Relaxed crystal structures

Sr2PH (P21/c), relaxed in r2SCAN+rVV10:
{"group": "P2_1/c", "cell": {"a": 7.26, "b": 7.872, "c": 7.067, "beta": 103.66}, "sites": [["Sr", "4e", 0.0705, 0.1239, 0.2662], ["Sr", "4e", 0.4185, 0.7401, 0.4832], ["P", "4e", 0.2984, 0.0608, 0.6889], ["H", "4e", 0.1402, 0.653, 0.6291]]}

Sr2PH (R-3m), relaxed in r2SCAN+rVV10:
{"group": "R-3m", "cell": {"a": 4.382, "c": 18.767}, "sites": [["Sr", "6c", 0, 0, 0.2507], ["P", "3a", 0, 0, 0], ["H", "3b", 0, 0, 0.5]]}

Sr2GaBr (P21/m), relaxed in r2SCAN+rVV10:
{"group": "P2_1/m", "cell": {"a": 6.325, "b": 4.457, "c": 9.144, "beta": 101.91}, "sites": [["Sr", "2e", 0.1714, 0.25, 0.15], ["Sr", "2e", 0.3113, 0.25, 0.7002], ["Ga", "2e", 0.6287, 0.25, 0.0417], ["Br", "2e", 0.7754, 0.25, 0.5791]]}

Sr2NBr (R-3m), relaxed in r2SCAN+rVV10:
{"group": "R-3m", "cell": {"a": 3.913, "c": 21.871}, "sites": [["Sr", "6c", 0, 0, 0.2725], ["N", "3a", 0, 0, 0], ["Br", "3b", 0, 0, 0.5]]}

Sr2BiH (P4/nmm), relaxed in r2SCAN+rVV10:
{"group": "P4/nmm", "origin": 2, "cell": {"a": 4.9, "c": 9.268}, "sites": [["Sr", "2a", 0.75, 0.25, 0], ["Sr", "2c", 0.25, 0.25, 0.3524], ["Bi", "2c", 0.25, 0.25, 0.7227], ["H", "2c", 0.25, 0.25, 0.0845]]}

Sr2BiH (P4/nmm), relaxed in r2SCAN+rVV10:
{"group": "P4/nmm", "origin": 2, "cell": {"a": 4.704, "c": 12.46}, "sites": [["H", "2a", 0.75, 0.25, 0], ["Sr", "2c", 0.25, 0.25, 0.0919], ["Bi", "2c", 0.25, 0.25, 0.3419], ["Sr", "2c", 0.25, 0.25, 0.6177]]}

Sr2GaBr (Cmcm), relaxed in r2SCAN+rVV10:
{"group": "Cmcm", "cell": {"a": 4.765, "b": 24.169, "c": 4.392}, "sites": [["Sr", "4c", 0, 0.0617, 0.25], ["Sr", "4c", 0, 0.3324, 0.25], ["Ga", "4c", 0, 0.4661, 0.25], ["Br", "4c", 0, 0.1995, 0.25]]}
